Relaxed crystal structures

Ca2MnPd7P3 (I-4m2), relaxed in r2SCAN:
{"group": "I-4m2", "cell": {"a": 4.084, "c": 26.231}, "sites": [["Ca", "4e", 0, 0, 0.1642], ["Mn", "2a", 0, 0, 0], ["Pd", "2b", 0, 0, 0.5], ["Pd", "4e", 0, 0, 0.2907], ["Pd", "4f", 0, 0.5, 0.0717], ["Pd", "4f", 0, 0.5, 0.5727], ["P", "2c", 0, 0.5, 0.25], ["P", "4e", 0, 0, 0.3793]]}

Mn3Ni20P6 (Fm-3m), relaxed in r2SCAN:
{"group": "Fm-3m", "cell": {"a": 10.956}, "sites": [["Mn", "4a", 0, 0, 0], ["Mn", "8c", 0.25, 0.25, 0.25], ["Ni", "32f", 0.3828, 0.3828, 0.3828], ["Ni", "48h", 0, 0.1745, 0.1745], ["P", "24e", 0.2644, 0, 0]]}

LaMnCuP2 (I-4m2), relaxed in r2SCAN:
{"group": "I-4m2", "cell": {"a": 3.873, "c": 11.967}, "sites": [["La", "2a", 0, 0, 0], ["Mn", "2c", 0, 0.5, 0.25], ["Cu", "2d", 0, 0.5, 0.75], ["P", "4e", 0, 0, 0.3657]]}

MnNi5P (P4/mmm), relaxed in r2SCAN:
{"group": "P4/mmm", "cell": {"a": 3.566, "c": 6.249}, "sites": [["Mn", "1a", 0, 0, 0], ["Ni", "1c", 0.5, 0.5, 0], ["Ni", "4i", 0, 0.5, 0.2905], ["P", "1d", 0.5, 0.5, 0.5]]}
